Relaxed structures from a DFT study of the fcc Ir(111) / Mo-terminated A15 Mo3Al(001) junction

They can include metastable forms and reference structures, such as a clean host or a free molecule. Learned potentials proposed many of the starting structures, and made any amorphous part.

The stack (Al16Ir71Mo48), relaxed in r2SCAN under constraints:
135
Lattice="9.8476 0 0 0.1885 9.8439 0 0 0 32" pbc="T T F"
Ir 8.297 0.411 6.5
Ir 1.088 1.067 6.5
Ir 3.727 1.724 6.5
Ir 6.365 2.38 6.5
Ir 9.004 3.036 6.5
Ir 1.795 3.692 6.5
Ir 4.434 4.349 6.5
Ir 7.072 5.005 6.5
Ir 9.711 5.661 6.5
Ir 2.502 6.318 6.5
Ir 5.14 6.974 6.5
Ir 7.779 7.63 6.5
Ir 0.57 8.286 6.5
Ir 3.209 8.943 6.5
Ir 5.847 9.599 6.5
Ir 4.141 0.198 8.714
Ir 6.779 0.854 8.714
Ir 9.418 1.51 8.714
Ir 2.209 2.166 8.714
Ir 4.847 2.823 8.714
Ir 7.486 3.479 8.714
Ir 0.277 4.135 8.714
Ir 2.916 4.792 8.714
Ir 5.554 5.448 8.714
Ir 8.193 6.104 8.714
Ir 0.984 6.76 8.714
Ir 3.622 7.417 8.714
Ir 6.261 8.073 8.714
Ir 8.899 8.729 8.714
Ir 1.69 9.385 8.714
Ir 2.609 0.659 10.903
Ir 5.264 1.298 10.901
Ir 7.893 1.949 10.907
Ir 0.694 2.603 10.934
Ir 3.321 3.266 10.914
Ir 5.957 3.94 10.899
Ir 8.606 4.564 10.907
Ir 1.385 5.231 10.872
Ir 4.044 5.897 10.899
Ir 6.698 6.545 10.892
Ir 9.317 7.203 10.898
Ir 2.12 7.858 10.907
Ir 4.742 8.511 10.887
Ir 7.374 9.18 10.923
Ir 10.021 9.811 10.878
Ir 3.744 1.743 13.148
Ir 8.991 3.056 13.119
Ir 4.459 4.374 13.113
Ir 7.102 5.035 13.133
Ir 9.701 5.654 13.089
Ir 2.531 6.336 13.121
Ir 5.164 7.034 13.133
Ir 7.816 7.625 13.136
Ir 0.601 8.285 13.078
Ir 8.316 0.421 13.158
Ir 1.102 1.086 13.197
Ir 6.379 2.368 13.173
Ir 1.816 3.662 13.194
Ir 3.265 8.935 13.157
Ir 5.871 9.649 13.169
Ir 0.977 6.65 15.239
Ir 4.801 2.909 15.328
Ir 7.474 3.524 15.343
Ir 0.281 4.07 15.343
Ir 5.587 5.528 15.261
Mo 3.643 7.375 15.292
Ir 6.334 8.142 15.33
Ir 9.019 8.701 15.282
Ir 1.715 9.32 15.317
Ir 4.129 0.242 15.413
Mo 6.85 0.885 15.358
Mo 2.254 2.097 15.386
Ir 2.89 4.854 15.411
Ir 9.371 1.51 15.527
Mo 8.197 6.192 16.023
Al 3.4 3.683 17.52
Al 8.163 8.664 17.536
Al 3.282 8.791 17.49
Mo 0.643 0.171 17.636
Al 8.366 3.767 17.553
Mo 0.952 5.094 17.597
Mo 5.749 7.322 17.64
Mo 0.833 7.563 17.604
Mo 5.799 9.833 17.648
Mo 5.84 2.413 17.669
Mo 0.886 2.602 17.68
Mo 5.876 4.864 17.654
Mo 8.186 1.285 18.633
Mo 3.347 6.24 18.583
Mo 3.222 1.31 18.683
Mo 8.261 6.211 18.667
Mo 4.553 3.739 19.992
Mo 7.026 3.736 20.017
Mo 2.098 3.772 20.012
Mo 9.483 3.778 20.009
Al 0.89 6.23 20.026
Mo 4.603 8.648 19.988
Mo 7.069 8.644 20.017
Mo 2.151 8.677 19.983
Mo 9.525 8.674 20
Al 0.792 1.301 20.067
Al 5.718 1.265 20.061
Al 5.804 6.187 20.054
Mo 3.261 1.289 21.221
Mo 8.179 1.29 21.217
Mo 3.347 6.215 21.2
Mo 8.275 6.212 21.246
Mo 0.769 0.06 22.475
Mo 5.692 0.06 22.475
Mo 0.822 2.52 22.475
Mo 5.746 2.52 22.475
Al 3.304 3.751 22.475
Al 8.228 3.751 22.475
Mo 0.863 4.982 22.475
Mo 5.787 4.982 22.475
Mo 0.917 7.442 22.475
Mo 5.84 7.442 22.475
Al 3.399 8.673 22.475
Al 8.322 8.673 22.475
Mo 3.257 1.29 23.715
Mo 8.181 1.29 23.715
Mo 3.352 6.212 23.715
Mo 8.275 6.212 23.715
Al 0.795 1.29 24.955
Al 5.719 1.29 24.955
Mo 2.074 3.747 24.955
Mo 6.998 3.747 24.955
Mo 4.535 3.754 24.955
Mo 9.459 3.754 24.955
Al 0.89 6.212 24.955
Al 5.813 6.212 24.955
Mo 2.168 8.669 24.955
Mo 4.629 8.676 24.955
Mo 7.092 8.669 24.955
Mo 9.553 8.676 24.955

The stack (Al16Ir71Mo48), relaxed in r2SCAN under constraints:
135
Lattice="9.8476 0 0 0.1885 9.8439 0 0 0 32" pbc="T T F"
Ir 8.297 0.411 6.5
Ir 1.088 1.067 6.5
Ir 3.727 1.724 6.5
Ir 6.365 2.38 6.5
Ir 9.004 3.036 6.5
Ir 1.795 3.692 6.5
Ir 4.434 4.349 6.5
Ir 7.072 5.005 6.5
Ir 9.711 5.661 6.5
Ir 2.502 6.318 6.5
Ir 5.14 6.974 6.5
Ir 7.779 7.63 6.5
Ir 0.57 8.286 6.5
Ir 3.209 8.943 6.5
Ir 5.847 9.599 6.5
Ir 4.141 0.198 8.714
Ir 6.779 0.854 8.714
Ir 9.418 1.51 8.714
Ir 2.209 2.166 8.714
Ir 4.847 2.823 8.714
Ir 7.486 3.479 8.714
Ir 0.277 4.135 8.714
Ir 2.916 4.792 8.714
Ir 5.554 5.448 8.714
Ir 8.193 6.104 8.714
Ir 0.984 6.76 8.714
Ir 3.622 7.417 8.714
Ir 6.261 8.073 8.714
Ir 8.899 8.729 8.714
Ir 1.69 9.385 8.714
Ir 2.632 0.648 10.905
Ir 5.25 1.292 10.901
Ir 7.891 1.947 10.898
Ir 0.691 2.622 10.885
Ir 3.331 3.265 10.892
Ir 5.969 3.918 10.908
Ir 8.608 4.575 10.939
Ir 1.386 5.233 10.918
Ir 4.033 5.89 10.924
Ir 6.67 6.551 10.89
Ir 9.299 7.198 10.874
Ir 2.111 7.864 10.9
Ir 4.766 8.51 10.888
Ir 7.389 9.167 10.9
Ir 10.033 9.828 10.91
Ir 8.325 0.402 13.089
Ir 3.747 1.77 13.138
Ir 1.811 3.701 13.148
Ir 4.436 4.357 13.124
Ir 2.521 6.345 13.119
Ir 5.17 7.012 13.134
Ir 7.772 7.612 13.089
Ir 0.594 8.301 13.127
Ir 3.231 9.004 13.126
Ir 5.879 9.603 13.129
Ir 1.135 1.064 13.161
Ir 6.404 2.382 13.153
Ir 9.01 3.053 13.229
Ir 7.066 5 13.157
Ir 9.735 5.626 13.192
Ir 8.884 8.64 15.237
Ir 4.209 0.253 15.322
Ir 6.894 0.848 15.296
Ir 9.456 1.415 15.321
Ir 2.871 4.863 15.33
Ir 5.512 5.51 15.325
Ir 8.212 6.023 15.34
Ir 3.637 7.522 15.269
Mo 1.716 9.331 15.291
Ir 2.17 2.19 15.437
Ir 4.893 2.859 15.427
Mo 7.352 3.521 15.4
Mo 0.327 4.069 15.402
Ir 0.952 6.807 15.412
Mo 6.257 8.121 16.022
Al 1.182 0.866 17.503
Al 1.495 5.617 17.513
Al 6.456 5.696 17.532
Al 6.073 0.751 17.552
Mo 3.685 1.894 17.633
Mo 8.587 2.118 17.641
Mo 3.956 4.342 17.639
Mo 3.961 6.787 17.649
Mo 8.882 7.033 17.598
Mo 3.84 9.253 17.639
Mo 8.765 9.498 17.611
Mo 8.808 4.532 17.684
Mo 6.259 3.222 18.65
Mo 1.433 8.165 18.582
Mo 1.34 3.234 18.666
Mo 6.342 8.136 18.665
Mo 2.491 0.737 19.995
Mo 4.959 0.725 20.013
Mo 0.038 0.766 19.977
Mo 7.415 0.758 20.009
Al 3.796 3.191 20.045
Mo 0.176 5.702 20.003
Mo 2.632 5.663 19.987
Mo 5.104 5.664 20.004
Mo 7.56 5.704 20.01
Al 8.817 8.159 20.026
Al 8.724 3.23 20.069
Al 3.883 8.115 20.052
Mo 1.343 3.217 21.213
Mo 6.254 3.218 21.215
Mo 1.426 8.14 21.197
Mo 6.354 8.14 21.244
Al 1.288 0.757 22.472
Al 6.212 0.757 22.472
Mo 3.77 1.988 22.472
Mo 8.694 1.988 22.472
Mo 3.824 4.447 22.472
Mo 8.748 4.447 22.472
Al 1.382 5.678 22.472
Al 6.306 5.678 22.472
Mo 3.864 6.91 22.472
Mo 8.788 6.91 22.472
Mo 3.918 9.369 22.472
Mo 8.842 9.369 22.472
Mo 1.335 3.217 23.712
Mo 6.259 3.217 23.712
Mo 1.429 8.139 23.712
Mo 6.353 8.139 23.712
Mo 0.057 0.753 24.952
Mo 2.518 0.76 24.952
Mo 4.981 0.753 24.952
Mo 7.442 0.76 24.952
Al 3.797 3.217 24.952
Al 8.721 3.217 24.952
Mo 0.152 5.675 24.952
Mo 2.613 5.682 24.952
Mo 5.076 5.675 24.952
Mo 7.536 5.682 24.952
Al 3.891 8.139 24.952
Al 8.815 8.139 24.952

The stack (Al16Ir71Mo48), relaxed in r2SCAN under constraints:
135
Lattice="9.8476 0 0 0.1885 9.8439 0 0 0 32" pbc="T T F"
Ir 8.297 0.411 6.5
Ir 1.088 1.067 6.5
Ir 3.727 1.724 6.5
Ir 6.365 2.38 6.5
Ir 9.004 3.036 6.5
Ir 1.795 3.692 6.5
Ir 4.434 4.349 6.5
Ir 7.072 5.005 6.5
Ir 9.711 5.661 6.5
Ir 2.502 6.318 6.5
Ir 5.14 6.974 6.5
Ir 7.779 7.63 6.5
Ir 0.57 8.286 6.5
Ir 3.209 8.943 6.5
Ir 5.847 9.599 6.5
Ir 4.141 0.198 8.714
Ir 6.779 0.854 8.714
Ir 9.418 1.51 8.714
Ir 2.209 2.166 8.714
Ir 4.847 2.823 8.714
Ir 7.486 3.479 8.714
Ir 0.277 4.135 8.714
Ir 2.916 4.792 8.714
Ir 5.554 5.448 8.714
Ir 8.193 6.104 8.714
Ir 0.984 6.76 8.714
Ir 3.622 7.417 8.714
Ir 6.261 8.073 8.714
Ir 8.899 8.729 8.714
Ir 1.69 9.385 8.714
Ir 2.614 0.644 10.926
Ir 5.261 1.299 10.903
Ir 7.891 1.947 10.908
Ir 0.682 2.592 10.915
Ir 3.324 3.265 10.918
Ir 5.976 3.931 10.88
Ir 8.613 4.563 10.908
Ir 1.402 5.238 10.896
Ir 4.043 5.895 10.895
Ir 6.68 6.552 10.91
Ir 9.313 7.201 10.9
Ir 2.108 7.877 10.889
Ir 4.744 8.513 10.879
Ir 7.376 9.181 10.919
Ir 10.017 9.812 10.88
Ir 8.308 0.416 13.148
Ir 8.995 3.057 13.114
Ir 4.436 4.388 13.13
Ir 7.109 5.022 13.112
Ir 9.696 5.66 13.117
Ir 2.522 6.318 13.125
Ir 5.178 7.035 13.095
Ir 7.818 7.622 13.138
Ir 0.607 8.273 13.088
Ir 3.257 8.949 13.133
Ir 1.095 1.095 13.184
Ir 3.74 1.752 13.153
Ir 6.369 2.368 13.171
Ir 1.828 3.674 13.227
Ir 5.856 9.649 13.185
Ir 5.619 5.549 15.235
Ir 4.786 2.924 15.343
Ir 7.456 3.522 15.324
Mo 2.954 4.913 15.319
Ir 0.995 6.626 15.258
Ir 6.334 8.138 15.336
Ir 8.997 8.703 15.294
Ir 1.712 9.327 15.306
Ir 4.144 0.284 15.435
Mo 6.866 0.863 15.359
Mo 2.236 2.071 15.406
Ir 0.281 4.049 15.354
Ir 3.682 7.384 15.382
Ir 9.388 1.497 15.481
Mo 8.232 6.14 16.037
Al 3.214 8.684 17.439
Al 8.089 8.592 17.529
Mo 0.582 0.095 17.627
Al 3.326 3.574 17.559
Al 8.292 3.69 17.559
Mo 5.771 4.777 17.616
Mo 0.88 5.024 17.635
Mo 5.669 7.249 17.61
Mo 0.724 7.484 17.626
Mo 5.782 2.33 17.668
Mo 0.826 2.53 17.683
Mo 5.742 9.76 17.655
Mo 8.109 1.208 18.647
Mo 3.28 6.123 18.572
Mo 3.162 1.204 18.683
Mo 8.193 6.142 18.664
Mo 2.024 3.694 20.025
Mo 4.483 3.663 20.001
Mo 6.952 3.664 20.012
Mo 9.409 3.7 20.013
Al 5.733 6.11 20.035
Al 0.822 6.157 20.043
Mo 2.081 8.602 19.967
Mo 4.528 8.57 19.975
Mo 6.996 8.564 20.012
Mo 9.451 8.599 20.001
Al 0.721 1.222 20.062
Al 5.645 1.186 20.066
Mo 3.186 1.208 21.22
Mo 8.108 1.213 21.217
Mo 3.278 6.136 21.199
Mo 8.203 6.133 21.245
Mo 0.75 2.442 22.474
Mo 5.674 2.442 22.474
Al 3.232 3.673 22.474
Al 8.156 3.673 22.474
Mo 0.791 4.904 22.474
Mo 5.715 4.904 22.474
Mo 0.845 7.364 22.474
Mo 5.768 7.364 22.474
Al 3.327 8.595 22.474
Al 8.25 8.595 22.474
Mo 0.885 9.826 22.474
Mo 5.809 9.826 22.474
Mo 3.185 1.212 23.714
Mo 8.109 1.212 23.714
Mo 3.28 6.134 23.714
Mo 8.203 6.134 23.714
Al 0.723 1.212 24.954
Al 5.647 1.212 24.954
Mo 2.002 3.669 24.954
Mo 4.463 3.676 24.954
Mo 6.926 3.669 24.954
Mo 9.387 3.676 24.954
Al 0.818 6.134 24.954
Al 5.741 6.134 24.954
Mo 2.096 8.591 24.954
Mo 4.557 8.598 24.954
Mo 7.02 8.591 24.954
Mo 9.481 8.598 24.954

The stack (Al16Ir72Mo48), relaxed in r2SCAN under constraints:
136
Lattice="9.8476 0 0 0.1885 9.8439 0 0 0 32" pbc="T T F"
Ir 8.297 0.411 6.5
Ir 1.088 1.067 6.5
Ir 3.727 1.724 6.5
Ir 6.365 2.38 6.5
Ir 9.004 3.036 6.5
Ir 1.795 3.692 6.5
Ir 4.434 4.349 6.5
Ir 7.072 5.005 6.5
Ir 9.711 5.661 6.5
Ir 2.502 6.318 6.5
Ir 5.14 6.974 6.5
Ir 7.779 7.63 6.5
Ir 0.57 8.286 6.5
Ir 3.209 8.943 6.5
Ir 5.847 9.599 6.5
Ir 4.141 0.198 8.714
Ir 6.779 0.854 8.714
Ir 9.418 1.51 8.714
Ir 2.209 2.166 8.714
Ir 4.847 2.823 8.714
Ir 7.486 3.479 8.714
Ir 0.277 4.135 8.714
Ir 2.916 4.792 8.714
Ir 5.554 5.448 8.714
Ir 8.193 6.104 8.714
Ir 0.984 6.76 8.714
Ir 3.622 7.417 8.714
Ir 6.261 8.073 8.714
Ir 8.899 8.729 8.714
Ir 1.69 9.385 8.714
Ir 2.612 0.633 10.89
Ir 5.263 1.302 10.888
Ir 7.9 1.961 10.935
Ir 0.672 2.613 10.914
Ir 3.32 3.253 10.903
Ir 5.973 3.951 10.873
Ir 1.387 5.226 10.91
Ir 4.059 5.891 10.887
Ir 6.686 6.547 10.897
Ir 9.316 7.19 10.928
Ir 2.099 7.844 10.895
Ir 4.751 8.528 10.899
Ir 7.393 9.175 10.918
Ir 10.006 9.825 10.893
Ir 8.617 4.577 10.952
Ir 1.097 1.066 13.048
Ir 6.295 2.441 13.009
Ir 2.564 6.289 13.038
Ir 3.724 1.709 13.133
Ir 1.825 3.675 13.141
Ir 4.426 4.363 13.071
Ir 7.017 5.043 13.133
Ir 5.126 7.029 13.115
Ir 7.817 7.66 13.104
Ir 0.612 8.276 13.087
Ir 3.244 8.936 13.053
Ir 5.85 9.644 13.063
Ir 8.338 0.418 13.211
Ir 8.987 3.047 13.298
Ir 9.717 5.698 13.33
Ir 7.003 1.712 15.291
Ir 2.145 1.982 15.264
Ir 6.619 6.741 15.267
Ir 1.632 6.979 15.288
Ir 0.697 9.685 15.331
Ir 3.076 4.682 15.375
Ir 0.64 4.108 15.459
Ir 5.607 4.067 15.454
Ir 8.063 4.549 15.483
Ir 8.115 8.918 15.527
Ir 3.144 9.134 15.647
Ir 5.638 9.398 15.627
Mo 4.28 6.847 16.241
Mo 4.419 1.863 16.258
Mo 9.303 1.96 16.301
Mo 9.204 6.737 16.3
Al 4.331 4.348 17.628
Mo 6.749 0.621 17.739
Mo 1.811 0.677 17.697
Mo 1.898 3.138 17.707
Mo 6.821 3.082 17.692
Al 9.266 4.347 17.75
Mo 6.767 5.543 17.705
Mo 1.863 5.594 17.688
Mo 1.903 8.048 17.742
Mo 6.808 7.995 17.726
Al 9.358 9.267 17.668
Al 4.412 9.27 17.804
Mo 4.318 1.901 18.846
Mo 4.333 6.787 18.842
Mo 9.236 1.883 18.85
Mo 9.27 6.801 18.854
Mo 3.102 4.345 20.13
Mo 5.556 4.337 20.128
Mo 0.723 9.272 20.146
Mo 8.118 9.253 20.143
Al 1.833 1.887 20.16
Al 6.756 1.881 20.168
Mo 0.641 4.344 20.155
Mo 8.018 4.338 20.156
Al 1.9 6.8 20.17
Al 6.822 6.791 20.166
Mo 3.181 9.266 20.172
Mo 5.657 9.262 20.173
Mo 4.285 1.884 21.4
Mo 9.213 1.886 21.406
Mo 4.369 6.802 21.4
Mo 9.292 6.8 21.407
Mo 1.792 0.652 22.625
Mo 6.715 0.652 22.625
Mo 1.845 3.112 22.625
Mo 6.769 3.112 22.625
Al 4.328 4.343 22.625
Al 9.251 4.343 22.625
Mo 1.886 5.574 22.625
Mo 6.81 5.574 22.625
Mo 1.94 8.034 22.625
Mo 6.863 8.034 22.625
Al 4.422 9.265 22.625
Al 9.346 9.265 22.625
Mo 4.28 1.882 23.865
Mo 9.204 1.882 23.865
Mo 4.375 6.804 23.865
Mo 9.298 6.804 23.865
Al 1.819 1.882 25.105
Al 6.742 1.882 25.105
Mo 0.634 4.346 25.105
Mo 3.097 4.34 25.105
Mo 5.558 4.346 25.105
Mo 8.021 4.34 25.105
Al 1.913 6.804 25.105
Al 6.837 6.804 25.105
Mo 0.728 9.268 25.105
Mo 3.191 9.262 25.105
Mo 5.652 9.268 25.105
Mo 8.115 9.262 25.105

The stack (Al16Ir71Mo48), relaxed in r2SCAN under constraints:
135
Lattice="9.8476 0 0 0.1885 9.8439 0 0 0 32" pbc="T T F"
Ir 8.297 0.411 6.5
Ir 1.088 1.067 6.5
Ir 3.727 1.724 6.5
Ir 6.365 2.38 6.5
Ir 9.004 3.036 6.5
Ir 1.795 3.692 6.5
Ir 4.434 4.349 6.5
Ir 7.072 5.005 6.5
Ir 9.711 5.661 6.5
Ir 2.502 6.318 6.5
Ir 5.14 6.974 6.5
Ir 7.779 7.63 6.5
Ir 0.57 8.286 6.5
Ir 3.209 8.943 6.5
Ir 5.847 9.599 6.5
Ir 4.141 0.198 8.714
Ir 6.779 0.854 8.714
Ir 9.418 1.51 8.714
Ir 2.209 2.166 8.714
Ir 4.847 2.823 8.714
Ir 7.486 3.479 8.714
Ir 0.277 4.135 8.714
Ir 2.916 4.792 8.714
Ir 5.554 5.448 8.714
Ir 8.193 6.104 8.714
Ir 0.984 6.76 8.714
Ir 3.622 7.417 8.714
Ir 6.261 8.073 8.714
Ir 8.899 8.729 8.714
Ir 1.69 9.385 8.714
Ir 2.652 0.656 10.884
Ir 5.27 1.302 10.903
Ir 7.915 1.94 10.932
Ir 0.695 2.61 10.91
Ir 3.315 3.273 10.904
Ir 5.968 3.925 10.9
Ir 8.61 4.572 10.907
Ir 1.379 5.217 10.898
Ir 4.021 5.881 10.872
Ir 6.678 6.564 10.907
Ir 9.3 7.203 10.926
Ir 2.099 7.836 10.898
Ir 4.752 8.546 10.858
Ir 7.392 9.174 10.936
Ir 10.012 9.819 10.907
Ir 1.164 1.033 13.009
Ir 4.409 4.386 13.017
Ir 5.065 7.029 12.981
Ir 6.434 2.439 13.081
Ir 9.046 3.034 13.141
Ir 7.047 5.025 13.089
Ir 9.71 5.642 13.111
Ir 2.513 6.269 13.15
Ir 0.636 8.261 13.116
Ir 3.216 8.95 13.053
Ir 5.803 9.626 13.111
Ir 3.701 1.778 13.161
Ir 8.3 0.424 13.258
Ir 7.791 7.608 13.288
Ir 1.827 3.64 13.726
Ir 5.327 1.523 15.228
Ir 5.858 6.363 15.24
Ir 0.397 1.696 15.274
Ir 0.966 6.584 15.257
Ir 4.488 8.728 15.406
Ir 9.341 8.708 15.441
Ir 1.941 9.223 15.379
Ir 6.942 9.212 15.432
Ir 6.874 3.852 15.492
Ir 4.213 4.082 15.507
Ir 9.609 4.246 15.47
Mo 7.927 1.569 16.225
Mo 2.975 1.668 16.187
Mo 8.213 6.447 16.199
Mo 3.283 6.491 16.185
Mo 0.553 0.374 17.634
Mo 5.487 2.779 17.64
Al 8.054 4.036 17.634
Al 3.062 4.055 17.649
Mo 5.608 5.231 17.64
Mo 5.709 7.704 17.619
Al 3.218 8.981 17.584
Mo 5.473 0.324 17.651
Mo 0.624 2.862 17.672
Mo 0.702 5.316 17.693
Mo 0.781 7.772 17.672
Al 8.143 8.951 17.679
Mo 3.035 1.584 18.771
Mo 7.984 1.585 18.782
Mo 3.199 6.516 18.775
Mo 8.135 6.486 18.779
Al 0.605 1.587 20.104
Al 5.526 1.576 20.095
Mo 1.887 4.046 20.096
Mo 4.349 4.043 20.074
Mo 6.813 4.033 20.079
Mo 9.274 4.053 20.089
Al 0.727 6.517 20.12
Al 5.648 6.501 20.087
Mo 1.994 8.977 20.068
Mo 4.446 8.96 20.066
Mo 6.91 8.962 20.084
Mo 9.376 8.97 20.088
Mo 3.072 1.583 21.328
Mo 7.993 1.582 21.339
Mo 3.182 6.508 21.33
Mo 8.1 6.509 21.338
Mo 0.589 0.355 22.557
Mo 5.512 0.355 22.557
Mo 0.643 2.814 22.557
Mo 5.566 2.814 22.557
Al 3.125 4.045 22.557
Al 8.048 4.045 22.557
Mo 0.683 5.276 22.557
Mo 5.607 5.276 22.557
Mo 0.737 7.736 22.557
Mo 5.661 7.736 22.557
Al 3.219 8.967 22.557
Al 8.143 8.967 22.557
Mo 3.078 1.584 23.797
Mo 8.001 1.584 23.797
Mo 3.172 6.506 23.797
Mo 8.096 6.506 23.797
Al 0.616 1.584 25.037
Al 5.539 1.584 25.037
Mo 1.894 4.042 25.037
Mo 4.355 4.049 25.037
Mo 6.818 4.042 25.037
Mo 9.279 4.049 25.037
Al 0.71 6.506 25.037
Al 5.634 6.506 25.037
Mo 1.988 8.964 25.037
Mo 4.449 8.971 25.037
Mo 6.912 8.964 25.037
Mo 9.373 8.971 25.037

The stack (Al16Ir70Mo48), relaxed in r2SCAN under constraints:
134
Lattice="9.8476 0 0 0.1885 9.8439 0 0 0 32" pbc="T T F"
Ir 8.297 0.411 6.5
Ir 1.088 1.067 6.5
Ir 3.727 1.724 6.5
Ir 6.365 2.38 6.5
Ir 9.004 3.036 6.5
Ir 1.795 3.692 6.5
Ir 4.434 4.349 6.5
Ir 7.072 5.005 6.5
Ir 9.711 5.661 6.5
Ir 2.502 6.318 6.5
Ir 5.14 6.974 6.5
Ir 7.779 7.63 6.5
Ir 0.57 8.286 6.5
Ir 3.209 8.943 6.5
Ir 5.847 9.599 6.5
Ir 4.141 0.198 8.714
Ir 6.779 0.854 8.714
Ir 9.418 1.51 8.714
Ir 2.209 2.166 8.714
Ir 4.847 2.823 8.714
Ir 7.486 3.479 8.714
Ir 0.277 4.135 8.714
Ir 2.916 4.792 8.714
Ir 5.554 5.448 8.714
Ir 8.193 6.104 8.714
Ir 0.984 6.76 8.714
Ir 3.622 7.417 8.714
Ir 6.261 8.073 8.714
Ir 8.899 8.729 8.714
Ir 1.69 9.385 8.714
Ir 2.611 0.659 10.901
Ir 5.268 1.3 10.904
Ir 7.893 1.948 10.909
Ir 0.69 2.6 10.936
Ir 3.33 3.264 10.903
Ir 5.959 3.937 10.9
Ir 8.604 4.559 10.907
Ir 1.386 5.227 10.872
Ir 4.043 5.902 10.895
Ir 6.7 6.545 10.891
Ir 9.316 7.203 10.897
Ir 2.116 7.858 10.906
Ir 4.742 8.518 10.886
Ir 7.373 9.185 10.922
Ir 10.022 9.812 10.885
Ir 3.745 1.756 13.139
Ir 8.973 3.047 13.124
Ir 4.471 4.38 13.109
Ir 7.097 5.025 13.124
Ir 9.678 5.636 13.096
Ir 2.535 6.328 13.112
Ir 5.17 7.044 13.12
Ir 7.812 7.627 13.141
Ir 0.603 8.279 13.079
Ir 3.266 8.944 13.149
Ir 8.311 0.432 13.168
Ir 1.106 1.081 13.224
Ir 6.396 2.395 13.198
Ir 1.816 3.66 13.188
Ir 5.864 9.662 13.158
Ir 5.602 5.518 15.233
Ir 0.961 6.631 15.225
Ir 4.878 2.932 15.308
Ir 0.233 4.062 15.286
Mo 3.673 7.374 15.269
Ir 6.326 8.194 15.315
Ir 9.029 8.665 15.286
Ir 1.721 9.272 15.314
Ir 4.102 0.264 15.428
Mo 6.848 0.957 15.383
Mo 2.267 2.12 15.376
Ir 2.869 4.852 15.433
Ir 9.264 1.504 15.515
Mo 8.158 6.16 15.891
Al 8.113 3.557 17.031
Al 3.196 3.648 17.534
Al 8.051 8.55 17.499
Al 3.166 8.723 17.47
Mo 0.506 0.096 17.585
Mo 5.565 2.314 17.633
Mo 0.72 2.547 17.629
Mo 5.678 4.77 17.588
Mo 0.759 5.022 17.572
Mo 5.628 7.254 17.58
Mo 0.705 7.493 17.583
Mo 5.695 9.722 17.622
Mo 7.996 1.222 18.53
Mo 3.19 6.172 18.535
Mo 3.067 1.25 18.641
Mo 8.101 6.05 18.578
Mo 6.857 3.64 19.913
Mo 9.285 3.689 19.874
Mo 1.992 8.595 19.936
Mo 4.447 8.56 19.94
Mo 9.366 8.592 19.948
Al 0.618 1.219 20.005
Al 5.558 1.171 20.02
Mo 1.914 3.686 19.971
Mo 4.38 3.651 19.962
Al 0.72 6.144 19.984
Al 5.643 6.099 19.993
Mo 6.914 8.552 19.967
Mo 3.181 6.129 21.147
Mo 3.089 1.204 21.17
Mo 8.016 1.196 21.151
Mo 8.106 6.12 21.174
Mo 0.656 2.431 22.415
Mo 5.579 2.431 22.415
Al 3.138 3.662 22.415
Al 8.061 3.662 22.415
Mo 0.696 4.893 22.415
Mo 5.62 4.893 22.415
Mo 0.75 7.353 22.415
Mo 5.674 7.353 22.415
Al 3.232 8.584 22.415
Al 8.156 8.584 22.415
Mo 0.79 9.815 22.415
Mo 5.714 9.815 22.415
Mo 3.091 1.201 23.655
Mo 8.014 1.201 23.655
Mo 3.185 6.123 23.655
Mo 8.109 6.123 23.655
Al 0.629 1.201 24.895
Al 5.552 1.201 24.895
Mo 1.907 3.659 24.895
Mo 4.368 3.665 24.895
Mo 6.831 3.659 24.895
Mo 9.292 3.665 24.895
Al 0.723 6.123 24.895
Al 5.647 6.123 24.895
Mo 2.002 8.581 24.895
Mo 4.462 8.587 24.895
Mo 6.925 8.581 24.895
Mo 9.386 8.587 24.895

One of the parted halves (Ir75), relaxed in r2SCAN with the first 30 atoms held:
75
Lattice="9.8476 0 0 0.1885 9.8439 0 0 0 32" pbc="T T F"
Ir 8.297 0.411 6.5
Ir 1.088 1.067 6.5
Ir 3.727 1.724 6.5
Ir 6.365 2.38 6.5
Ir 9.004 3.036 6.5
Ir 1.795 3.692 6.5
Ir 4.434 4.349 6.5
Ir 7.072 5.005 6.5
Ir 9.711 5.661 6.5
Ir 2.502 6.318 6.5
Ir 5.14 6.974 6.5
Ir 7.779 7.63 6.5
Ir 0.57 8.286 6.5
Ir 3.209 8.943 6.5
Ir 5.847 9.599 6.5
Ir 4.141 0.198 8.714
Ir 6.779 0.854 8.714
Ir 9.418 1.51 8.714
Ir 2.209 2.166 8.714
Ir 4.847 2.823 8.714
Ir 7.486 3.479 8.714
Ir 0.277 4.135 8.714
Ir 2.916 4.792 8.714
Ir 5.554 5.448 8.714
Ir 8.193 6.104 8.714
Ir 0.984 6.76 8.714
Ir 3.622 7.417 8.714
Ir 6.261 8.073 8.714
Ir 8.899 8.729 8.714
Ir 1.69 9.385 8.714
Ir 2.623 0.639 10.916
Ir 5.262 1.295 10.916
Ir 7.9 1.951 10.916
Ir 0.691 2.608 10.916
Ir 3.33 3.264 10.916
Ir 5.968 3.92 10.916
Ir 8.607 4.576 10.916
Ir 1.398 5.232 10.916
Ir 4.037 5.889 10.916
Ir 6.675 6.545 10.916
Ir 9.314 7.201 10.916
Ir 2.105 7.857 10.916
Ir 4.743 8.514 10.916
Ir 7.382 9.17 10.917
Ir 10.021 9.826 10.916
Ir 8.315 0.424 13.129
Ir 1.105 1.081 13.128
Ir 3.744 1.737 13.129
Ir 6.382 2.393 13.128
Ir 9.021 3.049 13.129
Ir 1.812 3.705 13.128
Ir 4.45 4.362 13.128
Ir 7.089 5.018 13.128
Ir 9.728 5.674 13.128
Ir 2.518 6.33 13.128
Ir 5.157 6.987 13.129
Ir 7.796 7.643 13.129
Ir 0.587 8.299 13.128
Ir 3.225 8.955 13.128
Ir 5.864 9.612 13.128
Ir 4.162 0.209 15.293
Ir 6.8 0.867 15.292
Ir 9.439 1.522 15.293
Ir 2.23 2.18 15.293
Ir 4.869 2.835 15.293
Ir 7.506 3.492 15.292
Ir 0.298 4.148 15.292
Ir 2.936 4.804 15.292
Ir 5.575 5.46 15.292
Ir 8.213 6.116 15.292
Ir 1.004 6.773 15.292
Ir 3.642 7.429 15.292
Ir 6.281 8.086 15.293
Ir 8.921 8.741 15.293
Ir 1.711 9.398 15.292
